Relaxed structures from a DFT study of a Ga dangling bond (backed by two As and one O) near the interface of Al2O3 on Ga-terminated GaAs(001)

They can include metastable forms and reference structures, such as a clean host or a free molecule. Learned potentials proposed many of the starting structures, and made any amorphous part.

A reaction's end (Al56As48FGa56H2O95, net moment 1 μB), relaxed in r2SCAN:
258
Lattice="11.3358 0 0 0 11.3358 0 -0.0466 0.1965 31.2178" pbc="T T T"
Ga 8.671 8.706 0.174
Ga 2.583 8.826 0.239
Ga 8.172 2.749 0.269
O 1.73 4.079 0.273
Ga 5.802 5.506 0.337
Ga 0.139 11.256 0.325
Ga 5.278 0.472 0.498
Ga 2.872 2.902 0.997
As 9.831 4.287 1.385
As 1.279 7.147 1.475
As 7.08 7.259 1.496
As 4.121 10.046 1.707
As 9.911 10.052 1.75
As 1.353 1.322 1.925
As 6.985 1.45 1.877
As 4.384 4.434 1.964
Ga 8.477 5.726 2.919
Ga 11.234 2.954 2.992
Ga 2.708 5.833 3.04
Ga 5.624 8.592 3.008
Ga 11.314 8.521 3.052
Ga 8.465 0.032 3.203
Ga 5.721 2.951 3.329
Ga 2.803 11.328 3.299
As 1.349 4.329 4.448
As 9.873 7.103 4.441
As 9.868 1.543 4.51
As 4.183 7.206 4.467
As 7.02 9.937 4.532
As 4.231 1.483 4.605
As 7.158 4.411 4.569
As 1.345 9.9 4.585
Ga 11.281 0.073 5.91
Ga 2.765 2.917 5.921
Ga 11.29 5.725 5.899
Ga 5.612 5.774 5.893
Ga 8.467 8.507 5.901
Ga 5.647 0.051 5.981
Ga 8.496 2.927 5.976
Ga 2.804 8.549 5.979
As 1.378 1.467 7.337
As 4.215 4.324 7.312
As 9.878 9.96 7.309
As 7.068 1.49 7.362
As 9.912 4.322 7.374
As 1.372 7.121 7.353
As 7.038 7.136 7.35
As 4.218 9.973 7.377
Ga 2.806 5.713 8.748
Ga 8.488 11.377 8.739
Ga 5.618 2.898 8.755
Ga 11.314 2.881 8.759
Ga 8.456 5.712 8.769
Ga 5.639 8.557 8.775
Ga 11.298 8.565 8.761
Ga 2.79 11.382 8.776
As 9.919 1.432 10.158
As 4.22 1.457 10.174
As 1.391 4.3 10.152
As 7.043 4.293 10.194
As 4.211 7.134 10.167
As 9.868 7.145 10.172
As 1.388 9.955 10.213
As 7.08 9.971 10.159
Ga 8.479 2.82 11.553
Ga 2.777 2.869 11.556
Ga 11.316 5.73 11.554
Ga 5.634 5.751 11.594
Ga 2.798 8.504 11.635
Ga 8.463 8.559 11.606
Ga -0.017 11.388 11.634
Ga 5.66 11.361 11.571
As 4.173 4.31 12.926
As 9.907 4.268 12.913
As 7.098 1.394 13.001
As 1.399 1.494 13.04
As 7.009 7.2 13.04
As 4.286 9.917 12.993
As 9.918 9.926 13.038
As 1.362 7.076 13.058
Ga 5.625 2.91 14.239
Ga 8.511 5.719 14.25
Ga 2.893 11.374 14.338
Ga 11.291 2.946 14.439
Ga 2.789 5.618 14.462
Ga 0.008 8.553 14.507
Ga 8.463 11.25 14.473
Ga 5.559 8.529 14.61
As 7.011 4.374 15.579
As 4.434 1.384 15.655
As 9.866 1.447 15.778
As 9.86 7.003 15.82
As 1.587 9.973 15.807
As 3.963 7.134 15.93
As 1.351 4.26 15.976
As 7.144 9.862 16.084
Ga 8.253 2.845 16.909
Ga 0.173 0.167 17.012
Ga 5.652 5.804 16.988
H 3.478 2.097 17.098
Ga 5.933 0.317 17.224
Ga 0.174 5.956 17.324
Ga 8.231 7.948 17.356
Ga 2.612 8.62 17.732
Ga 2.17 2.764 17.842
O 7.02 1.758 17.901
O 0.897 7.672 17.918
O 6.659 7.087 17.957
F 4.945 4.414 18.151
O 1.081 1.251 18.296
O 8.711 3.703 18.446
O 11.123 10.356 18.437
O 4.309 8.45 18.612
O 4.797 11.254 18.627
Al 11.077 8.662 18.835
O 11.197 5.138 18.948
O 9.41 7.959 18.887
O 2.596 4.033 19.105
O 2.303 10.017 19.232
Al 7.528 2.462 19.531
Al 5.792 7.637 19.533
Al 1.048 11.28 19.607
Al 9.997 3.908 19.698
Al 4.026 9.789 19.786
Al 4.345 4.16 19.937
Al 5.179 0.856 20.033
O 4.88 6.12 20.141
O 6.447 3.796 20.156
Al 1.306 4.836 20.163
O 6.885 0.791 20.321
O 9.109 2.347 20.343
O 1.859 6.665 20.321
O 0.275 3.225 20.403
O 7.304 6.936 20.422
O 6.051 9.34 20.417
O 4.293 2.297 20.574
Al 8.851 7.693 20.613
O 11.289 8.63 20.615
Al 7.241 5.222 20.844
O 10.859 11.295 20.781
O 9.051 4.975 20.878
O 1.822 0.913 21.023
Al 3.459 6.706 21.063
O 8.698 9.385 21.112
O 4.269 11.087 21.132
O 3.836 8.474 21.156
Al 7.298 10.539 21.195
O 3.153 4.75 21.307
Al 9.725 1.16 21.371
Al 0.571 7.135 21.452
Al 10.353 9.827 21.612
Al 0.881 2.25 21.687
O 0.302 5.354 21.691
Al 3.388 1.246 21.775
O 9.864 7.18 22.092
O 8.551 0.262 22.225
Al 5.018 9.287 22.254
Al 9.984 5.304 22.422
O 10.762 1.852 22.647
O 6.765 5.262 22.56
O 2.16 2.798 22.811
O 6.451 10.36 22.84
O 3.56 6.616 22.949
Al 3.003 4.516 23.04
O 6.038 7.904 23.046
O 1.044 7.733 23.056
O 6.674 2.144 23.267
O 9.022 3.887 23.324
O 10.729 9.728 23.342
O 3.978 0.908 23.429
Al 5.389 6.222 23.359
Al 7.225 3.83 23.518
O 3.722 9.454 23.598
O 4.642 4.41 23.653
Al 7.647 0.382 23.756
Al 2.647 7.968 23.819
Al 10.635 7.656 23.855
Al 9.839 2.49 24.019
O 10.632 5.861 24.054
Al 7.134 8.892 24.096
O 1.489 0.73 24.283
Al 5.326 1.657 24.27
Al 3.073 10.945 24.44
Al 0.374 10.71 24.476
Al 1.545 2.614 24.616
O 2.039 4.478 24.569
O 8.235 10.226 24.575
O 8.769 7.845 24.701
O 8.755 1.424 24.848
O 11.162 3.119 24.969
O 1.757 9.724 25.015
O 5.312 6.316 25.112
O 6.41 0.531 25.21
O 6.826 4.237 25.174
Al 5.017 4.484 25.438
Al 10.878 4.834 25.418
O 4.683 2.677 25.53
O 2.329 7.222 25.494
Al 9.471 9.425 25.518
O 11.011 8.205 25.595
O 6.112 8.985 25.632
O 10.606 10.815 25.835
O 3.98 11.429 25.926
Al 2.252 5.496 26.028
Al 1.329 8.502 26.242
Al 7.786 1.181 26.424
O 2.031 2.336 26.381
O 9.399 5.155 26.351
Al 5.866 7.368 26.368
Al 5.639 10.557 26.366
Al 8.972 7.131 26.517
Al 3.704 1.757 26.61
Al 7.615 4.597 26.725
O 3.755 4.895 26.672
O 0.635 5.261 26.755
O 7.352 6.535 26.843
O 7.929 2.807 27.055
O 8.875 8.943 27.114
O 6.68 0.18 27.615
O 4.621 7.258 27.608
Al 10.544 11.116 27.565
O 9.076 0.705 27.812
Al 0.871 2.325 27.781
O 6.058 4.552 27.807
O 2.089 9.046 27.764
O 4.822 9.868 27.842
O 0.709 0.58 28.03
O 10.683 3.183 28
O 9.959 6.944 28.009
Al 10.413 5.2 28.111
O 4.355 1.7 28.224
Al 4.518 5.562 28.284
Al 9.023 2.675 28.44
Al 3.747 8.565 28.394
O 11.013 9.727 28.521
O 8.642 4.535 28.766
Al 9.664 8.573 28.778
Al 4.84 11.337 28.775
Al 1.43 10.377 28.927
O 1.869 2.856 29.132
O 3.062 5.388 29.168
Al 7.702 11.471 29.22
Al 6.963 4.877 29.301
O 3.03 11.311 29.303
Al 3.145 1.737 29.545
O 0.116 5.363 29.593
O 5.706 6.058 29.747
O 8.431 9.856 29.726
Al 1.726 4.587 29.817
O 8.295 1.862 29.886
O 3.526 8.495 30.073
O 6.019 11.462 30.088
H 10.78 0.964 30.413
O 9.795 7.739 30.482
O 1.183 10.147 30.711
O 6.906 4.224 30.931
O 3.954 1.977 31.068
Ga 10.866 6.272 31.148

A reaction's end (Al56As48FGa56H2O95, net moment 1 μB), relaxed in r2SCAN:
258
Lattice="11.3358 0 0 0 11.3358 0 -0.0466 0.1965 31.2178" pbc="T T T"
Ga 8.667 8.698 0.166
Ga 2.575 8.822 0.242
Ga 8.164 2.745 0.269
O 1.718 4.077 0.264
Ga 5.795 5.508 0.327
Ga 0.134 11.256 0.317
Ga 5.27 0.474 0.5
Ga 2.862 2.904 0.992
As 9.817 4.295 1.387
As 1.26 7.154 1.478
As 7.064 7.27 1.49
As 4.103 10.058 1.711
As 9.895 10.063 1.742
As 1.337 1.332 1.921
As 6.965 1.465 1.884
As 4.368 4.448 1.956
Ga 8.461 5.745 2.917
Ga 11.222 2.97 2.991
Ga 2.695 5.848 3.04
Ga 5.611 8.61 3.006
Ga 11.296 8.539 3.053
Ga 8.451 0.048 3.2
Ga 5.7 2.974 3.333
Ga 2.785 11.349 3.302
As 9.85 7.13 4.446
As 9.847 1.568 4.508
As 1.328 4.354 4.45
As 4.164 7.233 4.465
As 6.999 9.963 4.534
As 4.203 1.514 4.614
As 7.136 4.44 4.57
As 1.322 9.927 4.587
Ga 11.26 0.106 5.912
Ga 2.737 2.954 5.937
Ga 5.593 5.811 5.894
Ga 11.27 5.756 5.903
Ga 8.445 8.541 5.91
Ga 5.626 0.084 5.984
Ga 8.476 2.959 5.974
Ga 2.785 8.582 5.978
As 4.19 4.375 7.318
As 9.851 10.005 7.316
As 1.337 1.509 7.352
As 7.042 1.532 7.363
As 9.882 4.36 7.378
As 1.349 7.163 7.355
As 7.008 7.18 7.36
As 4.19 10.013 7.382
Ga 8.46 0.092 8.748
Ga 2.765 0.096 8.779
Ga 11.266 2.921 8.782
Ga 5.594 2.951 8.753
Ga 2.785 5.771 8.759
Ga 8.428 5.757 8.772
Ga 5.611 8.606 8.79
Ga 11.277 8.613 8.759
As 1.367 4.345 10.146
As 4.191 1.522 10.169
As 9.851 1.493 10.202
As 7.011 4.347 10.203
As 4.177 7.199 10.198
As 9.84 7.2 10.165
As 1.355 10.016 10.215
As 7.046 10.036 10.17
Ga 11.293 5.782 11.53
Ga 5.635 0.114 11.575
Ga 11.283 0.108 11.642
Ga 2.746 2.924 11.563
Ga 8.398 2.882 11.618
Ga 5.604 5.799 11.609
Ga 8.44 8.62 11.6
Ga 2.772 8.6 11.66
As 9.896 4.329 12.908
As 4.145 4.352 12.944
As 1.374 1.543 13.042
As 1.323 7.141 13.032
As 6.989 7.263 13.03
As 9.873 9.994 13.043
As 4.248 10.059 13.01
As 6.981 1.486 13.095
Ga 8.497 5.781 14.234
Ga 2.882 0.169 14.423
Ga 5.452 2.946 14.416
Ga 11.276 3 14.426
Ga 2.767 5.707 14.422
Ga 11.305 8.601 14.485
Ga 8.43 11.349 14.476
Ga 5.568 8.659 14.553
As 6.998 4.437 15.567
As 9.867 1.515 15.788
As 9.836 7.07 15.814
As 3.959 7.274 15.826
As 1.564 9.988 15.769
As 1.343 4.34 15.947
As 4.074 1.643 15.992
As 7.086 10 16.064
Ga 8.22 2.887 16.916
Ga 5.691 6.038 16.895
Ga 0.191 0.192 16.971
Ga 5.799 0.422 17.229
Ga 0.141 5.989 17.325
Ga 8.257 8.114 17.334
Ga 2.291 2.741 17.63
Ga 2.62 8.623 17.684
H 5.182 4.538 17.783
O 7.039 1.737 17.9
O 6.697 7.271 17.911
O 0.901 7.685 17.903
O 1.239 1.236 18.195
F 4.922 3.54 18.303
O 11.147 10.401 18.421
O 8.674 3.717 18.465
O 4.3 8.417 18.598
O 4.776 11.224 18.686
Al 11.11 8.7 18.828
O 11.195 5.105 18.923
O 9.434 8.014 18.869
O 2.621 3.893 19.058
O 2.297 9.981 19.223
Al 7.528 2.414 19.54
Al 5.806 7.616 19.513
Al 1.087 11.29 19.564
Al 9.992 3.871 19.684
Al 4.007 9.734 19.783
Al 4.331 3.951 20.026
O 4.901 6.032 20.05
Al 5.192 0.761 20.117
Al 1.312 4.757 20.101
O 6.466 3.723 20.236
O 6.902 0.735 20.335
O 9.132 2.284 20.299
O 1.879 6.578 20.28
O 0.277 3.174 20.366
O 7.327 6.888 20.381
O 6.074 9.3 20.425
Al 8.868 7.667 20.586
O -0.004 8.598 20.6
O 4.314 2.192 20.686
Al 7.253 5.182 20.841
O 10.883 11.262 20.773
O 9.063 4.924 20.88
O 1.831 0.885 21.001
Al 3.491 6.62 20.997
O 3.864 8.388 21.132
O 8.73 9.346 21.126
Al 7.329 10.488 21.206
O 4.255 10.984 21.188
O 3.169 4.662 21.281
Al 9.739 1.118 21.359
Al 0.594 7.073 21.418
Al 10.396 9.786 21.603
Al 0.887 2.223 21.668
O 0.325 5.29 21.669
Al 3.363 1.164 21.832
O 9.894 7.136 22.058
O 8.568 0.232 22.23
Al 5.018 9.255 22.235
Al 10.005 5.261 22.407
O 10.769 1.832 22.63
O 6.779 5.242 22.559
O 2.174 2.74 22.804
O 6.464 10.32 22.842
O 3.568 6.534 22.907
Al 3.017 4.474 23.028
O 1.062 7.679 23.027
O 6.037 7.87 23.042
O 6.682 2.103 23.271
O 9.025 3.852 23.322
O 10.754 9.683 23.337
Al 5.402 6.184 23.35
O 3.99 0.84 23.463
Al 7.227 3.797 23.51
O 4.658 4.356 23.641
O 3.714 9.391 23.589
Al 7.659 0.349 23.758
Al 10.656 7.62 23.835
Al 2.666 7.89 23.784
Al 9.845 2.454 24.01
O 10.646 5.824 24.038
Al 7.135 8.863 24.089
O 1.496 0.69 24.274
Al 5.338 1.617 24.278
Al 0.383 10.672 24.48
Al 3.083 10.881 24.463
Al 1.549 2.571 24.609
O 2.053 4.432 24.555
O 8.245 10.189 24.57
O 8.777 7.808 24.689
O 8.764 1.391 24.849
O 11.168 3.084 24.96
O 1.763 9.7 25.037
O 5.298 6.279 25.101
O 6.421 0.493 25.217
O 6.826 4.205 25.168
Al 5.017 4.443 25.43
Al 10.875 4.8 25.408
O 4.688 2.636 25.533
O 2.336 7.178 25.469
Al 9.481 9.385 25.507
O 11.024 8.168 25.582
O 6.113 8.953 25.629
O 10.606 10.782 25.829
O 3.987 11.381 25.947
Al 2.255 5.454 26.013
Al 1.343 8.458 26.234
O 9.398 5.126 26.341
Al 7.793 1.151 26.425
O 2.033 2.299 26.376
Al 5.859 7.334 26.356
Al 5.651 10.521 26.38
Al 8.969 7.098 26.505
Al 3.705 1.717 26.611
Al 7.613 4.567 26.719
O 3.755 4.856 26.665
O 0.638 5.228 26.74
O 7.347 6.504 26.829
O 7.929 2.78 27.052
O 8.877 8.912 27.103
O 4.613 7.228 27.597
Al 10.543 11.087 27.559
O 6.684 11.491 27.621
O 9.08 0.683 27.814
Al 0.87 2.297 27.775
O 6.056 4.524 27.805
O 2.092 9.006 27.765
O 4.836 9.832 27.861
O 0.708 0.552 28.024
O 10.682 3.16 27.995
O 9.954 6.915 28
Al 10.408 5.173 28.104
O 4.354 1.673 28.227
Al 4.515 5.532 28.273
Al 9.023 2.65 28.439
Al 3.75 8.533 28.402
O 11.012 9.698 28.516
O 8.639 4.512 28.759
Al 9.661 8.546 28.768
Al 4.838 11.31 28.782
Al 1.427 10.348 28.921
O 1.864 2.834 29.127
O 3.06 5.365 29.158
Al 7.699 11.454 29.224
Al 6.962 4.863 29.294
O 3.027 11.286 29.302
Al 3.14 1.715 29.542
O 0.111 5.347 29.585
O 5.704 6.047 29.734
O 8.428 9.84 29.718
Al 1.719 4.569 29.806
O 8.291 1.846 29.888
O 3.521 8.474 30.083
O 6.016 11.449 30.096
H 10.782 0.963 30.399
O 9.787 7.724 30.475
O 1.174 10.14 30.709
O 6.903 4.223 30.929
O 3.942 1.972 31.066
Ga 10.863 6.259 31.141

A reaction's end (Al56As48FGa56H2O95, net moment 1 μB), relaxed in r2SCAN:
258
Lattice="11.3358 0 0 0 11.3358 0 -0.0466 0.1965 31.2178" pbc="T T T"
Ga 8.666 8.707 0.153
Ga 2.576 8.827 0.225
Ga 8.159 2.757 0.254
O 1.704 4.085 0.269
Ga 5.791 5.524 0.308
Ga 0.136 11.259 0.302
Ga 5.268 0.48 0.49
Ga 2.857 2.912 0.985
As 9.818 4.302 1.373
As 1.259 7.161 1.466
As 7.066 7.277 1.483
As 4.103 10.062 1.701
As 9.898 10.067 1.733
As 1.336 1.335 1.914
As 6.966 1.472 1.874
As 4.368 4.456 1.942
Ga 8.464 5.75 2.901
Ga 11.222 2.977 2.974
Ga 2.695 5.854 3.023
Ga 11.299 8.543 3.041
Ga 5.613 8.615 2.993
Ga 8.453 0.054 3.185
Ga 5.702 2.982 3.317
Ga 2.788 11.352 3.29
As 1.332 4.357 4.437
As 9.854 7.132 4.435
As 9.853 1.572 4.496
As 4.167 7.235 4.453
As 7.005 9.967 4.522
As 4.208 1.517 4.602
As 7.14 4.443 4.557
As 1.328 9.928 4.577
Ga 11.265 0.108 5.899
Ga 2.742 2.956 5.923
Ga 5.597 5.813 5.881
Ga 11.275 5.756 5.891
Ga 8.45 8.543 5.897
Ga 5.632 0.086 5.97
Ga 8.481 2.961 5.96
Ga 2.792 8.583 5.968
As 1.347 1.508 7.339
As 7.052 1.531 7.349
As 4.198 4.374 7.306
As 1.358 7.16 7.343
As 7.016 7.179 7.347
As 9.86 10.004 7.303
As 9.89 4.358 7.367
As 4.2 10.013 7.371
Ga 8.47 0.089 8.739
Ga 5.607 2.95 8.743
Ga 11.287 8.61 8.749
Ga 2.775 0.098 8.772
Ga 11.276 2.918 8.774
Ga 2.792 5.766 8.753
Ga 8.437 5.755 8.765
Ga 5.621 8.604 8.782
As 1.374 4.34 10.14
As 4.21 1.52 10.156
As 9.865 1.487 10.189
As 7.027 4.338 10.194
As 4.189 7.193 10.184
As 9.852 7.195 10.152
As 1.368 10.011 10.202
As 7.061 10.029 10.158
Ga 11.296 5.774 11.533
Ga 5.654 0.11 11.573
Ga 11.296 0.1 11.64
Ga 2.769 2.924 11.559
Ga 8.418 2.873 11.62
Ga 5.617 5.793 11.608
Ga 8.453 8.61 11.597
Ga 2.787 8.595 11.656
As 9.901 4.323 12.912
As 4.163 4.351 12.942
As 1.396 1.535 13.023
As 1.335 7.133 13.017
As 7.008 7.249 13.018
As 4.277 10.04 12.993
As 9.886 9.985 13.036
As 7.006 1.475 13.087
Ga 8.474 5.742 14.267
Ga 2.909 0.15 14.413
Ga 5.486 2.944 14.421
Ga -0.018 3.007 14.422
Ga 2.79 5.725 14.44
Ga 11.309 8.578 14.489
Ga 8.449 11.331 14.498
Ga 5.589 8.642 14.562
As 6.971 4.441 15.609
As 1.6 9.948 15.745
As 9.92 1.51 15.757
As 9.844 7.041 15.807
As 4.038 7.244 15.828
As 1.385 4.334 15.946
As 4.124 1.606 15.962
As 7.103 9.972 16.065
Ga 8.27 2.886 16.902
Ga 0.247 0.191 16.961
Ga 5.617 5.889 17.078
Ga 5.831 0.395 17.28
Ga 0.162 5.982 17.331
Ga 8.235 8.051 17.335
Ga 2.392 2.697 17.597
O 7.148 1.686 17.845
Ga 2.639 8.609 17.758
O 6.674 7.233 17.928
O 0.913 7.692 17.89
H 4.93 4.95 18.101
O 1.302 1.222 18.173
O 8.691 3.761 18.427
O 11.172 10.418 18.401
O 4.282 8.353 18.664
O 4.793 11.132 18.696
F 4.799 2.356 18.802
O 9.452 8.044 18.826
Al 11.119 8.719 18.804
O 11.236 5.104 18.922
O 2.72 3.832 19.029
O 2.305 9.976 19.212
Al 7.476 2.426 19.511
Al 5.885 7.669 19.572
Al 1.101 11.294 19.566
Al 9.976 3.905 19.688
Al 4.037 9.742 19.809
Al 5.068 0.919 20.04
Al 4.32 3.698 20.069
O 6.363 3.786 20.125
Al 1.369 4.754 20.114
O 6.804 0.803 20.304
O 9.092 2.313 20.269
O 1.909 6.598 20.274
O 0.294 3.178 20.356
O 5.099 6.224 20.364
O 7.43 6.96 20.351
O 6.041 9.318 20.437
Al 8.937 7.733 20.573
O 11.298 8.609 20.584
O 10.865 11.297 20.743
Al 7.118 5.277 20.798
O 9.005 4.93 20.867
O 1.826 0.87 21.017
Al 3.521 6.684 21.016
O 4.32 2.202 21.081
O 8.714 9.412 21.089
O 3.158 4.657 21.225
O 3.763 8.473 21.2
Al 7.269 10.553 21.179
O 4.239 11.006 21.175
Al 9.71 1.153 21.33
Al 0.607 7.09 21.407
O 0.306 5.316 21.64
Al 10.378 9.832 21.592
Al 0.878 2.219 21.667
Al 3.33 1.066 21.94
O 9.893 7.168 22.059
O 8.524 0.28 22.197
Al 4.97 9.3 22.265
Al 9.968 5.282 22.376
O 10.743 1.841 22.613
O 6.776 5.257 22.55
O 2.125 2.747 22.829
O 6.435 10.355 22.838
O 3.537 6.527 22.905
Al 3.004 4.461 22.991
O 1.05 7.702 23.023
O 6.007 7.9 23.032
O 6.677 2.115 23.275
O 9.015 3.864 23.319
Al 5.385 6.2 23.301
O 10.746 9.717 23.321
Al 7.22 3.814 23.492
O 3.964 0.785 23.556
O 4.644 4.356 23.607
Al 7.638 0.372 23.743
O 3.694 9.393 23.66
Al 10.643 7.628 23.82
Al 2.658 7.882 23.776
Al 9.832 2.465 24
O 10.626 5.833 24.019
Al 7.112 8.883 24.068
O 1.472 0.706 24.294
Al 5.325 1.632 24.268
O 2.051 4.448 24.544
O 8.229 10.204 24.544
Al 0.356 10.695 24.485
Al 1.533 2.589 24.614
Al 3.057 10.868 24.551
O 8.756 7.822 24.68
O 8.752 1.402 24.844
O 11.151 3.095 24.959
O 5.28 6.29 25.065
O 1.718 9.733 25.093
O 6.405 0.508 25.223
O 6.804 4.213 25.153
Al 4.991 4.459 25.387
Al 10.859 4.813 25.39
O 4.671 2.65 25.522
O 2.315 7.19 25.467
Al 9.453 9.396 25.495
O 10.998 8.171 25.575
O 6.104 8.966 25.622
O 10.568 10.794 25.826
Al 2.246 5.464 25.998
O 3.968 11.383 26.025
Al 1.316 8.457 26.244
O 9.385 5.134 26.335
Al 5.841 7.338 26.327
Al 7.778 1.171 26.414
O 2.028 2.321 26.385
Al 5.645 10.526 26.384
Al 8.956 7.106 26.489
Al 3.703 1.744 26.621
Al 7.592 4.578 26.694
O 3.752 4.87 26.653
O 0.625 5.241 26.728
O 7.331 6.509 26.807
O 7.926 2.798 27.049
O 8.857 8.921 27.097
O 6.667 0.177 27.627
O 4.606 7.227 27.583
Al 10.527 11.095 27.552
O 9.065 0.693 27.817
Al 0.863 2.303 27.775
O 6.064 4.531 27.813
O 2.09 8.999 27.775
O 4.858 9.824 27.881
O 0.696 0.557 28.017
O 10.68 3.169 27.993
O 9.942 6.924 27.99
Al 10.409 5.182 28.089
O 4.357 1.705 28.238
Al 4.523 5.532 28.258
Al 9.019 2.669 28.434
Al 3.756 8.534 28.403
O 11.005 9.703 28.503
O 8.656 4.523 28.78
Al 9.651 8.553 28.75
Al 4.848 11.33 28.762
Al 1.426 10.356 28.902
O 1.849 2.829 29.14
O 3.096 5.329 29.183
Al 7.697 11.469 29.216
Al 6.976 4.885 29.29
O 3.03 11.293 29.286
Al 3.138 1.72 29.541
O 0.124 5.364 29.57
O 5.726 6.08 29.724
O 8.424 9.852 29.715
Al 1.724 4.567 29.806
O 8.292 1.86 29.888
O 3.528 8.454 30.086
O 6.014 11.465 30.094
H 10.775 0.971 30.397
O 9.784 7.732 30.465
O 1.177 10.147 30.695
O 6.897 4.237 30.925
O 3.932 1.972 31.072
Ga 10.862 6.268 31.119
